Relaxed point defects in TiZnN2 (P21)

Each is one defect in a periodic cell, named by the atoms that it adds and removes. Nearby atoms may have rearranged, and its site needn't be the most stable one. Unless it was free, the lattice is the bulk crystal's, which may come from another functional.

One interstitial Ti atom (N64Ti33Zn32, charge +4), loosely relaxed in r2SCAN+rVV10:
129
Lattice="3.5526 0 -11.3477 6.4424 -10.4321 -0.0008 -6.4424 -10.4321 0.0008" pbc="T T T"
Zn 0.5 -10.48 -10.66
N 3.423 -18.964 -10.438
Zn 0.262 -15.598 -10.44
Ti 3.502 -15.632 -10.423
N 3.447 -13.675 -10.45
N 0.378 -13.567 -10.39
N 6.77 -13.533 -10.359
Ti -2.932 -10.454 -10.371
Ti 3.565 -10.475 -10.377
Zn 6.661 -10.317 -10.44
N 3.427 -8.496 -10.404
N 6.743 -8.313 -10.362
Ti 3.491 -5.26 -10.385
Zn 0.258 -5.104 -10.42
N 3.41 -3.274 -10.421
N 0.282 -8.415 -10.308
Zn -1.309 -13.156 -9.553
Ti 1.809 -18.289 -9.479
N 5.013 -16.034 -9.481
Ti 1.875 -13.097 -9.47
N 5.044 -10.942 -9.459
Zn -1.523 -7.505 -9.516
N 5.017 -5.673 -9.486
Ti 1.814 -2.613 -9.471
N 1.947 -16.325 -9.435
Zn 5.12 -12.956 -9.383
N 1.964 -11.118 -9.382
N 8.391 -11.044 -9.402
Ti 1.858 -7.881 -9.444
Zn 5.106 -7.71 -9.396
N 1.916 -5.938 -9.389
N -1.377 -10.987 -9.35
Zn -0.369 -9.397 -8.664
N 1.687 -18.89 -7.605
Ti 1.879 -15.724 -7.571
N 1.829 -13.769 -7.62
Ti 8.19 -10.407 -7.559
Zn 5.03 -10.303 -7.576
N 1.646 -8.608 -7.609
Ti 1.787 -5.238 -7.56
Zn 4.967 -5.213 -7.58
N 1.691 -3.286 -7.635
Zn 5.02 -15.569 -7.537
N 5.059 -13.573 -7.491
N -1.44 -13.323 -7.46
Ti -1.53 -11.385 -7.475
Ti 1.874 -10.566 -7.504
N -1.389 -8.271 -7.509
N 5.03 -8.295 -7.481
N 0.253 -16.172 -6.683
N 0.26 -11.305 -6.671
N 6.69 -11.078 -6.687
Zn 3.389 -18.292 -6.562
Ti 0.277 -13.304 -6.552
Ti 6.566 -13.029 -6.616
Ti 0.139 -7.774 -6.554
Ti 6.559 -7.735 -6.618
N 0.276 -5.867 -6.644
N 3.322 -5.738 -6.568
N 3.364 -16.25 -6.548
Zn 3.459 -13.04 -6.532
N -3.165 -11.041 -6.549
N 3.387 -10.999 -6.547
Zn 3.392 -7.792 -6.54
Zn 3.21 -2.769 -6.464
Zn 6.553 -10.384 -4.759
N 0.17 -8.404 -4.752
N 6.631 -8.344 -4.794
N 0.185 -3.161 -4.765
Zn 0.154 -15.687 -4.685
Ti 3.408 -15.679 -4.689
N 0.215 -13.635 -4.717
Ti -3.076 -10.446 -4.669
Zn 0.137 -10.424 -4.732
Ti 3.403 -10.434 -4.677
N 3.256 -8.496 -4.654
Ti 3.378 -5.254 -4.673
Zn 0.129 -5.19 -4.71
N 3.283 -13.731 -4.64
N -3.171 -8.524 -4.644
N 3.266 -3.313 -4.59
N -1.524 -11.001 -3.879
Ti 1.719 -18.305 -3.776
N -1.521 -16.204 -3.837
N 4.934 -10.963 -3.819
Ti 1.709 -7.871 -3.76
Zn 4.949 -7.771 -3.757
N -1.51 -5.771 -3.814
Ti 1.693 -2.652 -3.755
N 1.824 -16.359 -3.698
Ti 1.764 -13.086 -3.741
Zn -1.48 -12.996 -3.745
Zn 4.962 -12.969 -3.743
N -4.677 -11.118 -3.724
N 1.803 -11.124 -3.727
Zn -1.496 -7.767 -3.721
N 1.789 -5.924 -3.702
Zn -1.538 -10.373 -1.98
N 1.594 -18.957 -1.926
Zn -1.57 -15.594 -1.938
N 1.632 -13.729 -1.911
N -1.448 -13.588 -1.857
Ti -4.781 -10.486 -1.887
Ti 1.705 -10.47 -1.867
Zn 4.854 -10.356 -1.92
N 1.593 -8.502 -1.919
N 4.95 -8.351 -1.853
Ti 1.683 -5.273 -1.856
Zn -1.588 -5.161 -1.914
N 1.574 -3.293 -1.916
Ti 1.717 -15.705 -1.849
N 4.95 -13.576 -1.845
N -1.5 -8.373 -1.818
N -3.225 -11.024 -1.105
Ti 0.001 -18.299 -0.967
Ti 0.034 -13.064 -0.965
Zn -3.133 -13.037 -0.981
N 3.21 -10.944 -0.967
N 3.208 -5.734 -0.987
N 0.107 -16.332 -0.897
Zn 3.299 -12.949 -0.92
N 0.109 -11.09 -0.895
Ti 0.005 -7.876 -0.935
Zn -3.169 -7.767 -0.921
Zn 3.284 -7.741 -0.933
N 0.091 -5.906 -0.871
N -3.229 -5.77 -0.937
Ti -0.01 -2.654 -0.947
N 0.094 -0.665 -0.835

One interstitial Ti atom (N64Ti33Zn32, charge +3, atomic moments summing to 0.9 μB), loosely relaxed in r2SCAN+rVV10:
129
Lattice="3.5526 0 -11.3477 6.4424 -10.4321 -0.0008 -6.4424 -10.4321 0.0008" pbc="T T T"
Zn 0.467 -10.495 -10.646
N 3.443 -13.67 -10.454
N 3.425 -18.968 -10.437
Zn 0.261 -15.6 -10.435
Ti 3.494 -15.628 -10.42
N 0.372 -13.572 -10.395
N 6.771 -13.532 -10.359
Ti -2.923 -10.464 -10.371
Ti 3.559 -10.471 -10.377
Zn 6.662 -10.324 -10.434
N 3.424 -8.489 -10.407
N 6.744 -8.32 -10.36
Ti 3.497 -5.267 -10.385
Zn 0.256 -5.102 -10.422
N 3.412 -3.283 -10.427
N 0.273 -8.419 -10.299
Ti 1.812 -18.299 -9.474
N 5.009 -16.027 -9.485
Zn -1.309 -13.176 -9.527
Ti 1.869 -13.087 -9.47
N 5.04 -10.945 -9.462
Zn -1.522 -7.502 -9.508
N 5.016 -5.682 -9.48
Ti 1.82 -2.621 -9.47
N 1.945 -16.338 -9.435
Zn 5.118 -12.958 -9.383
N 1.961 -11.113 -9.395
N 8.395 -11.057 -9.404
N -1.37 -10.996 -9.37
Ti 1.851 -7.875 -9.447
Zn 5.107 -7.713 -9.389
N 1.914 -5.929 -9.394
Zn -0.379 -9.409 -8.638
N 1.696 -18.913 -7.604
Ti 1.86 -15.722 -7.57
N 1.823 -13.78 -7.637
Ti 8.201 -10.429 -7.553
Zn 5.032 -10.315 -7.576
N 1.654 -8.574 -7.608
Ti 1.793 -5.241 -7.558
Zn 4.989 -5.152 -7.574
N 1.69 -3.292 -7.634
Zn 5.013 -15.569 -7.537
N 5.054 -13.573 -7.49
N -1.441 -13.39 -7.471
Ti -1.516 -11.409 -7.473
Ti 1.89 -10.542 -7.502
N 5.029 -8.312 -7.484
N -1.387 -8.228 -7.521
N 0.253 -16.222 -6.683
N 0.294 -11.227 -6.673
N 6.691 -11.089 -6.684
Zn 3.388 -18.289 -6.563
Ti 6.566 -13.037 -6.615
Ti 0.139 -7.761 -6.556
Ti 6.562 -7.761 -6.62
N 0.276 -5.851 -6.637
N 3.332 -5.736 -6.569
N 3.356 -16.245 -6.548
Ti 0.289 -13.221 -6.55
Zn 3.441 -13.038 -6.543
N -3.166 -11.055 -6.539
N 3.404 -10.997 -6.533
Zn 3.399 -7.784 -6.544
Zn 3.234 -2.79 -6.476
Zn 6.554 -10.394 -4.759
N 6.631 -8.356 -4.786
N 0.183 -3.159 -4.76
Zn 0.145 -15.674 -4.705
Ti 3.398 -15.674 -4.692
N 0.214 -13.635 -4.707
Ti -3.07 -10.446 -4.675
Zn 0.143 -10.415 -4.745
Ti 3.406 -10.43 -4.676
N 3.257 -8.491 -4.655
N 0.168 -8.39 -4.748
Ti 3.381 -5.258 -4.676
Zn 0.126 -5.187 -4.704
N 3.28 -13.729 -4.645
N -3.171 -8.52 -4.645
N 3.266 -3.319 -4.589
N -1.518 -10.995 -3.879
Ti 1.718 -18.304 -3.776
N -1.519 -16.208 -3.836
Zn -1.476 -12.993 -3.751
N 4.937 -10.964 -3.813
Ti 1.709 -7.87 -3.761
Zn 4.953 -7.773 -3.757
N -1.518 -5.766 -3.816
Ti 1.697 -2.654 -3.758
N 1.816 -16.358 -3.7
Ti 1.755 -13.079 -3.748
Zn 4.956 -12.97 -3.745
N -4.672 -11.121 -3.724
N 1.806 -11.114 -3.721
Zn -1.499 -7.762 -3.722
N 1.789 -5.923 -3.702
Zn -1.541 -10.372 -1.98
N 1.593 -18.955 -1.926
Ti 1.71 -15.702 -1.852
Zn -1.571 -15.592 -1.94
N 1.629 -13.728 -1.912
N -1.452 -13.586 -1.86
Ti -4.78 -10.486 -1.889
Ti 1.704 -10.467 -1.865
Zn 4.856 -10.359 -1.916
N 1.594 -8.499 -1.918
N 4.951 -8.352 -1.851
Ti 1.685 -5.274 -1.856
Zn -1.592 -5.162 -1.914
N 1.575 -3.296 -1.919
N 4.948 -13.577 -1.845
N -1.504 -8.371 -1.818
N -3.226 -11.021 -1.104
Ti 0.002 -18.301 -0.963
Ti 0.031 -13.062 -0.967
Zn -3.134 -13.035 -0.978
N 3.21 -10.945 -0.965
N 3.209 -5.737 -0.986
N 0.103 -16.334 -0.895
Zn 3.296 -12.95 -0.92
N 0.106 -11.089 -0.899
Ti 0.003 -7.875 -0.935
Zn -3.173 -7.771 -0.913
Zn 3.286 -7.743 -0.929
N 0.09 -5.908 -0.877
N -3.236 -5.771 -0.94
Ti -0.009 -2.658 -0.947
N 0.095 -0.673 -0.842

N in place of one Zn atom (N65Ti32Zn31, charge +1), loosely relaxed in r2SCAN+rVV10:
128
Lattice="3.5526 0 -11.3477 6.4424 -10.4321 -0.0008 -6.4424 -10.4321 0.0008" pbc="T T T"
N 3.43 -18.932 -10.463
N 3.453 -13.699 -10.454
N 3.444 -3.292 -10.454
Ti 3.532 -15.669 -10.394
Zn 0.245 -15.554 -10.43
N 6.793 -13.564 -10.354
N 0.345 -13.542 -10.386
Ti -2.929 -10.474 -10.419
Ti 3.573 -10.461 -10.381
Zn 0.255 -10.364 -10.431
Zn 6.704 -10.336 -10.384
N 3.446 -8.483 -10.448
N 0.335 -8.351 -10.378
N 6.759 -8.319 -10.372
Ti 3.524 -5.263 -10.384
Zn 0.249 -5.137 -10.42
Ti 1.836 -18.281 -9.494
N 5.026 -16.174 -9.489
Ti 1.855 -13.059 -9.485
N 1.971 -11.086 -9.453
N -1.426 -10.956 -9.542
N 5.048 -10.96 -9.462
Ti 1.836 -7.879 -9.465
N 5.026 -5.726 -9.488
Ti 1.858 -2.675 -9.455
N 1.94 -16.312 -9.429
Zn -1.312 -12.971 -9.415
Zn 5.14 -12.973 -9.39
N 8.392 -11.126 -9.398
Zn -1.327 -7.749 -9.446
Zn 5.116 -7.734 -9.39
N 1.936 -5.907 -9.393
N 1.71 -18.926 -7.645
Ti 1.814 -15.667 -7.581
Zn 5.044 -15.606 -7.575
N 1.758 -13.725 -7.642
Ti 1.833 -10.481 -7.572
Zn -1.412 -10.398 -7.634
Zn 5.01 -10.36 -7.562
Ti 8.251 -10.446 -7.583
N 1.695 -8.509 -7.608
Zn 5.012 -5.121 -7.581
N 1.735 -3.341 -7.601
N -1.39 -13.557 -7.506
N 5.088 -13.606 -7.491
N -1.406 -8.384 -7.541
N 5.021 -8.351 -7.489
Ti 1.779 -5.308 -7.535
N 0.274 -11.118 -6.852
Zn 3.379 -18.203 -6.667
N 0.262 -16.303 -6.698
Ti 0.169 -12.999 -6.662
N 6.727 -11.099 -6.698
Ti 6.566 -7.802 -6.651
N 3.346 -16.195 -6.592
Zn 3.432 -13.034 -6.593
Ti 6.61 -13.045 -6.631
N 3.36 -11.01 -6.555
N -3.093 -10.949 -6.563
Ti 0.085 -7.955 -6.609
Zn 3.374 -7.805 -6.578
N 0.246 -6.028 -6.628
N 3.33 -5.762 -6.558
Zn 3.41 -2.591 -6.596
Zn 0.126 -15.569 -4.79
N 0.242 -13.533 -4.796
Zn 6.602 -10.376 -4.8
Ti -3.094 -10.328 -4.778
N 6.59 -8.341 -4.788
Zn 0.132 -5.211 -4.752
N 0.25 -3.189 -4.777
Ti 3.393 -15.662 -4.731
N 3.338 -13.75 -4.675
Ti 3.435 -10.476 -4.698
N -0.069 -8.726 -4.659
N -3.266 -8.45 -4.738
Ti 3.387 -5.193 -4.708
N 3.204 -8.508 -4.643
N 3.339 -3.218 -4.641
N -0.137 -10.066 -4.369
N -1.267 -10.631 -4.059
N -1.519 -16.159 -3.87
N 5.012 -10.96 -3.858
Ti 1.652 -18.244 -3.795
Ti 1.798 -13.094 -3.773
Zn 5.001 -12.965 -3.77
Zn -1.367 -12.92 -3.807
N -4.58 -11.069 -3.756
Ti 1.677 -7.916 -3.783
Zn 4.923 -7.732 -3.769
N -1.511 -5.77 -3.845
Ti 1.761 -2.611 -3.795
N 1.786 -16.3 -3.733
Zn -1.645 -7.718 -3.729
N 1.802 -5.969 -3.739
N 2.088 -11.242 -3.579
N 1.602 -18.912 -1.953
Zn -1.565 -15.521 -1.965
Zn 4.896 -10.36 -1.961
N 1.631 -8.496 -1.957
N 1.63 -3.284 -1.965
Ti 1.708 -15.679 -1.866
N 1.631 -13.719 -1.907
N 4.988 -13.565 -1.866
N -1.453 -13.488 -1.907
Ti 1.804 -10.502 -1.858
Ti -4.73 -10.445 -1.894
N -1.468 -8.329 -1.858
N 4.968 -8.334 -1.876
Ti 1.713 -5.264 -1.892
Zn -1.566 -5.138 -1.942
Zn -1.51 -10.288 -1.722
Ti 0.01 -18.274 -0.962
Ti 0.047 -13.059 -0.96
N -3.201 -10.942 -1.027
N -3.218 -5.731 -0.981
N 3.228 -5.711 -1
Ti 0.042 -2.652 -0.964
N 0.096 -16.3 -0.912
Zn -3.127 -12.964 -0.94
Zn 3.337 -12.956 -0.909
N 0.156 -11.091 -0.906
N 3.292 -10.938 -0.914
Ti 0.05 -7.851 -0.949
Zn -3.15 -7.726 -0.918
Zn 3.325 -7.725 -0.925
N 0.126 -5.896 -0.906
N 0.142 -0.677 -0.933

N in place of one Zn atom (N65Ti32Zn31, charge +3), loosely relaxed in r2SCAN+rVV10:
128
Lattice="3.5526 0 -11.3477 6.4424 -10.4321 -0.0008 -6.4424 -10.4321 0.0008" pbc="T T T"
N -0.212 -10.102 -10.719
N 3.419 -18.951 -10.482
Ti -2.929 -10.429 -10.454
N 0.184 -8.819 -10.479
Ti 3.544 -15.677 -10.399
Zn 0.255 -15.566 -10.415
N 3.48 -13.716 -10.435
N 6.809 -13.586 -10.369
Zn 6.708 -10.316 -10.435
N 3.403 -8.489 -10.402
N 6.761 -8.307 -10.37
Ti 3.502 -5.278 -10.395
Zn 0.241 -5.152 -10.431
N 3.458 -3.269 -10.437
N 0.373 -13.543 -10.334
Ti 3.581 -10.488 -10.338
N -1.07 -10.707 -9.868
Ti 1.826 -18.277 -9.477
N 5.043 -16.245 -9.508
N 5.109 -10.953 -9.473
Ti 1.789 -7.978 -9.519
N 1.903 -6.041 -9.452
N 5.005 -5.719 -9.499
Ti 1.86 -2.644 -9.473
N 1.954 -16.31 -9.425
Zn -1.279 -13.084 -9.44
Ti 1.903 -13.064 -9.437
Zn 5.162 -12.965 -9.391
N 8.481 -11.083 -9.434
Zn -1.405 -7.785 -9.381
Zn 5.115 -7.731 -9.378
N 2.091 -11.147 -9.33
N 1.759 -8.497 -7.687
N 1.758 -3.336 -7.65
N 1.748 -18.931 -7.633
Ti 1.83 -15.677 -7.559
Zn 5.029 -15.592 -7.595
N 1.758 -13.722 -7.602
Ti 1.882 -10.483 -7.56
Zn 5.067 -10.369 -7.57
Ti 8.3 -10.446 -7.563
Ti 1.816 -5.302 -7.591
Zn 5.024 -5.117 -7.583
N 5.079 -13.592 -7.496
N -1.387 -13.518 -7.532
Zn -1.331 -10.336 -7.484
N -1.369 -8.37 -7.509
N 5.07 -8.362 -7.496
N 0.267 -16.301 -6.698
N 0.311 -11.096 -6.674
N 6.777 -11.123 -6.69
N 0.279 -5.903 -6.678
Zn 3.422 -18.228 -6.588
N 3.356 -16.204 -6.571
Ti 6.622 -13.071 -6.641
Ti 0.167 -13.032 -6.639
Zn 3.442 -13.025 -6.569
N -3.033 -10.966 -6.598
Ti 0.176 -7.83 -6.635
Zn 3.434 -7.793 -6.587
Ti 6.599 -7.81 -6.644
N 3.345 -5.76 -6.589
Zn 3.403 -2.593 -6.601
N 3.398 -10.981 -6.547
Zn 0.134 -15.611 -4.772
N 0.189 -13.567 -4.782
Zn 6.56 -10.401 -4.797
N 0.202 -8.375 -4.784
N 6.633 -8.368 -4.785
Zn 0.131 -5.2 -4.753
N 0.204 -3.159 -4.771
Ti 3.394 -15.651 -4.712
Ti -3.041 -10.435 -4.711
Zn 0.14 -10.416 -4.731
Ti 3.402 -10.428 -4.705
N -3.167 -8.509 -4.665
N 3.265 -8.482 -4.67
Ti 3.388 -5.198 -4.727
N 3.266 -3.248 -4.672
N 3.274 -13.714 -4.649
N -1.518 -16.146 -3.856
Ti 1.717 -18.288 -3.815
Ti 1.727 -13.066 -3.786
Zn -1.48 -12.967 -3.768
Zn 4.964 -12.973 -3.767
N 4.947 -10.967 -3.85
N -1.532 -10.944 -3.785
Zn -1.471 -7.751 -3.775
Ti 1.728 -7.841 -3.784
Zn 4.947 -7.717 -3.787
N -1.516 -5.755 -3.843
Ti 1.721 -2.638 -3.784
N 1.797 -16.337 -3.721
N -4.626 -11.089 -3.672
N 1.81 -11.108 -3.711
N 1.813 -5.878 -3.718
Zn -1.591 -15.521 -1.959
Zn 4.812 -10.318 -1.984
N 1.564 -18.964 -1.948
Ti 1.694 -15.678 -1.878
N 1.6 -13.711 -1.928
N 4.963 -13.587 -1.855
Ti 1.717 -10.465 -1.862
Ti -4.815 -10.447 -1.886
Zn -1.449 -10.315 -1.915
N 1.602 -8.491 -1.927
N 4.932 -8.314 -1.876
Zn -1.59 -5.171 -1.938
Ti 1.7 -5.225 -1.872
N 1.62 -3.219 -1.908
N -1.516 -13.478 -1.836
N -1.472 -8.34 -1.845
Ti -0.023 -18.259 -0.989
N 3.226 -10.951 -0.969
Zn -3.165 -7.773 -1.026
N -3.249 -5.801 -0.969
N 3.207 -5.689 -0.984
Ti -0.006 -2.645 -0.959
N 0.086 -16.296 -0.921
Ti 0.02 -13.061 -0.94
Zn 3.301 -12.962 -0.922
N 0.118 -11.092 -0.874
Ti 0.032 -7.855 -0.935
Zn 3.279 -7.699 -0.928
N 0.111 -5.893 -0.901
N 0.069 -0.629 -0.925
Zn -3.155 -13.014 -0.849
N -3.395 -10.713 -0.53

N in place of one Zn atom (N65Ti32Zn31, charge -1), loosely relaxed in r2SCAN+rVV10:
128
Lattice="3.5526 0 -11.3477 6.4424 -10.4321 -0.0008 -6.4424 -10.4321 0.0008" pbc="T T T"
N 3.397 -18.78 -10.492
Ti 3.511 -15.666 -10.415
Zn 0.208 -15.508 -10.428
N 3.436 -13.704 -10.441
N 6.799 -13.542 -10.369
Ti 3.542 -10.481 -10.391
Zn 0.281 -10.291 -10.351
Zn 6.706 -10.346 -10.41
N 3.451 -8.504 -10.45
N 0.366 -8.282 -10.394
N 6.763 -8.327 -10.375
Ti 3.537 -5.227 -10.385
Zn 0.271 -5.107 -10.44
N 3.48 -3.254 -10.401
N 0.283 -13.491 -10.322
Ti -2.944 -10.31 -10.263
Ti 1.811 -18.225 -9.477
N 5.027 -16.115 -9.515
Ti 1.838 -13.084 -9.455
N 5.04 -10.959 -9.497
Ti 1.872 -7.858 -9.473
Zn -1.304 -7.648 -9.53
N 5.019 -5.73 -9.479
N 1.911 -16.255 -9.417
Zn 5.142 -12.969 -9.393
N 1.963 -11.127 -9.408
N 8.379 -11.13 -9.412
Zn 5.118 -7.741 -9.4
N 1.951 -5.89 -9.414
Ti 1.86 -2.647 -9.446
Zn -1.326 -12.863 -9.274
N -1.364 -10.767 -9.27
N -2.102 -9.955 -8.339
N -1.491 -8.775 -7.812
N 1.755 -18.903 -7.639
Zn 5.039 -15.566 -7.587
N 1.759 -13.73 -7.599
Zn 5.081 -10.356 -7.59
N 1.717 -8.54 -7.629
Ti 1.756 -5.316 -7.55
Zn 5.014 -5.141 -7.569
N 1.721 -3.359 -7.608
Ti 1.833 -15.684 -7.547
N 5.095 -13.578 -7.49
Ti 1.863 -10.513 -7.537
Ti 8.445 -10.451 -7.539
N 5.053 -8.347 -7.501
N -1.384 -13.581 -7.441
Ti 0.036 -8.061 -6.768
Zn 3.45 -18.306 -6.66
N 0.28 -16.325 -6.683
N 6.769 -11.059 -6.743
N 0.198 -6.086 -6.746
N 3.384 -16.264 -6.597
Ti 0.172 -13.023 -6.6
Zn 3.447 -13.017 -6.579
Ti 6.632 -12.986 -6.636
N 0.415 -11.138 -6.615
N 3.432 -10.987 -6.556
Zn 3.395 -7.82 -6.592
Ti 6.606 -7.838 -6.643
N 3.313 -5.787 -6.579
Zn 3.412 -2.654 -6.531
N -3.312 -11.166 -6.265
N 0.171 -8.414 -4.874
Zn 0.139 -15.632 -4.762
Zn 0.113 -10.458 -4.767
Zn 6.63 -10.436 -4.789
N 6.658 -8.381 -4.786
Zn 0.146 -5.23 -4.847
N 0.235 -3.171 -4.79
Ti 3.428 -15.673 -4.737
N 3.314 -13.734 -4.664
N 0.219 -13.602 -4.746
Ti 3.429 -10.448 -4.709
N -3.148 -8.453 -4.701
N 3.265 -8.504 -4.672
Ti 3.383 -5.259 -4.708
Ti -3.044 -10.419 -4.612
N 3.285 -3.343 -4.589
N -1.505 -16.206 -3.856
N -1.478 -5.745 -3.857
Ti 1.747 -18.276 -3.806
Ti 1.762 -13.08 -3.788
Zn 5.005 -12.969 -3.763
N -1.481 -10.989 -3.779
N 4.974 -10.958 -3.837
Ti 1.691 -7.891 -3.836
Zn -1.459 -7.752 -3.789
Zn 4.969 -7.777 -3.787
Ti 1.742 -2.618 -3.765
N 1.832 -16.317 -3.741
Zn -1.472 -12.976 -3.748
N 1.84 -11.127 -3.717
N 1.784 -5.94 -3.74
N -4.648 -11.099 -3.61
Zn -1.591 -15.563 -1.964
N 1.601 -8.498 -1.966
Zn -1.536 -5.108 -1.958
N 1.628 -18.881 -1.945
Ti 1.727 -15.669 -1.892
N 1.63 -13.702 -1.936
Ti 1.717 -10.474 -1.878
Zn -1.565 -10.356 -1.903
Zn 4.9 -10.353 -1.925
N -1.454 -8.332 -1.877
N 4.953 -8.333 -1.875
Ti 1.695 -5.246 -1.891
N 1.608 -3.271 -1.914
N -1.483 -13.559 -1.828
N 5.009 -13.526 -1.838
Ti -4.736 -10.424 -1.783
Ti 0.011 -18.243 -1.002
Ti 0.03 -13.079 -0.953
N 3.23 -10.928 -0.978
Ti 0.034 -7.854 -0.961
Zn -3.11 -7.708 -0.958
N -3.199 -5.701 -0.997
N 3.2 -5.716 -0.981
N 0.114 -16.271 -0.935
Zn -3.14 -12.928 -0.898
Zn 3.331 -12.937 -0.921
N 0.126 -11.112 -0.899
N -3.213 -10.914 -0.897
Zn 3.292 -7.737 -0.937
N 0.119 -5.881 -0.899
Ti 0.048 -2.583 -0.906
N 0.13 -0.614 -0.788

N in place of one Zn atom (N65Ti32Zn31, charge -3), loosely relaxed in r2SCAN+rVV10:
128
Lattice="3.5526 0 -11.3477 6.4424 -10.4321 -0.0008 -6.4424 -10.4321 0.0008" pbc="T T T"
Ti -2.99 -10.453 -10.456
N 3.422 -18.901 -10.444
Ti 3.51 -15.655 -10.378
Zn 0.247 -15.525 -10.408
N 3.423 -13.696 -10.41
N 6.768 -13.562 -10.356
Zn 0.266 -10.358 -10.404
Ti 3.563 -10.438 -10.406
Zn 6.689 -10.331 -10.411
N 3.451 -8.454 -10.44
N 6.777 -8.315 -10.351
Ti 3.522 -5.254 -10.382
Zn 0.242 -5.135 -10.411
N 3.424 -3.289 -10.443
N 0.334 -13.521 -10.345
N 0.321 -8.339 -10.337
N -1.486 -10.956 -9.635
Ti 1.842 -18.273 -9.455
N 5.011 -16.157 -9.487
N 2.012 -11.067 -9.487
N 5.051 -10.948 -9.48
N 5.027 -5.722 -9.483
Ti 1.838 -2.658 -9.462
N 1.932 -16.31 -9.4
Ti 1.83 -13.007 -9.426
Zn 5.116 -12.951 -9.383
N 8.356 -11.122 -9.416
Ti 1.843 -7.879 -9.445
Zn -1.327 -7.735 -9.381
Zn 5.122 -7.73 -9.39
N 1.936 -5.898 -9.407
Zn -1.318 -12.946 -9.344
Zn -1.598 -10.293 -7.733
N 1.742 -18.93 -7.612
Zn 5.026 -15.573 -7.575
N 1.78 -13.731 -7.582
Ti 8.253 -10.467 -7.566
Zn 5.067 -10.347 -7.582
N 1.747 -8.48 -7.597
Ti 1.822 -5.265 -7.55
Zn 5.032 -5.133 -7.564
N 1.736 -3.309 -7.616
Ti 1.829 -15.664 -7.542
N -1.391 -13.6 -7.475
N 5.075 -13.581 -7.485
Ti 1.875 -10.475 -7.491
N -1.405 -8.34 -7.481
N 5.072 -8.336 -7.493
N 0.074 -11.228 -7.409
N 0.284 -16.319 -6.668
N 6.73 -11.119 -6.671
N 0.271 -5.873 -6.687
N 3.356 -16.19 -6.558
Ti 6.607 -13.056 -6.613
Ti 0.191 -12.992 -6.613
N -3.118 -10.994 -6.603
N 3.492 -10.994 -6.566
Ti 0.158 -7.839 -6.593
Zn 3.416 -7.814 -6.562
Ti 6.606 -7.817 -6.62
N 3.351 -5.774 -6.557
Zn 3.431 -2.584 -6.583
Zn 3.408 -18.223 -6.55
Zn 3.439 -13.004 -6.543
N 0.726 -11.084 -6.104
Zn 6.574 -10.416 -4.755
N 6.632 -8.373 -4.769
N 0.194 -8.182 -4.75
N 0.206 -3.164 -4.755
Zn 0.125 -15.608 -4.745
Ti 3.385 -15.649 -4.691
N 0.198 -13.622 -4.721
Ti 3.37 -10.457 -4.718
Ti -3.03 -10.419 -4.71
N 3.271 -8.505 -4.662
Zn 0.135 -5.227 -4.745
Ti 3.395 -5.209 -4.705
N 3.28 -3.277 -4.656
N 3.281 -13.727 -4.642
N -3.186 -8.45 -4.628
N 4.936 -10.958 -3.851
Ti 1.712 -18.278 -3.765
N -1.516 -16.195 -3.837
Ti 1.715 -13.041 -3.775
Zn 4.956 -12.958 -3.759
Zn -1.427 -12.905 -3.775
N -1.636 -10.967 -3.787
Ti 1.713 -7.863 -3.782
Zn 4.945 -7.766 -3.767
N -1.524 -5.739 -3.824
Ti 1.74 -2.628 -3.777
N 1.795 -16.327 -3.696
N -4.658 -11.108 -3.725
Zn -1.474 -7.78 -3.748
N 1.826 -5.871 -3.704
N 1.947 -11.158 -3.593
Zn 4.846 -10.351 -1.968
N 1.593 -18.921 -1.913
Ti 1.695 -15.67 -1.857
Zn -1.581 -15.554 -1.95
N 1.608 -13.713 -1.901
Ti -4.744 -10.471 -1.877
Ti 1.719 -10.463 -1.864
Zn -1.559 -10.35 -1.946
N 1.601 -8.477 -1.909
Ti 1.712 -5.24 -1.866
Zn -1.585 -5.137 -1.93
N 1.616 -3.272 -1.922
N -1.473 -13.553 -1.848
N 4.961 -13.56 -1.848
N -1.49 -8.335 -1.826
N 4.96 -8.33 -1.848
N -3.24 -10.933 -0.975
N -3.236 -5.735 -0.964
N 3.22 -5.716 -0.961
Ti 0.019 -2.646 -0.95
Ti 0.011 -18.267 -0.947
N 0.095 -16.296 -0.889
Ti 0.017 -13.065 -0.933
Zn -3.126 -12.934 -0.909
Zn 3.3 -12.932 -0.915
N 0.109 -11.108 -0.904
N 3.24 -10.926 -0.939
Ti 0.019 -7.839 -0.95
Zn -3.152 -7.749 -0.896
Zn 3.293 -7.733 -0.918
N 0.11 -5.864 -0.899
N 0.08 -0.681 -0.947
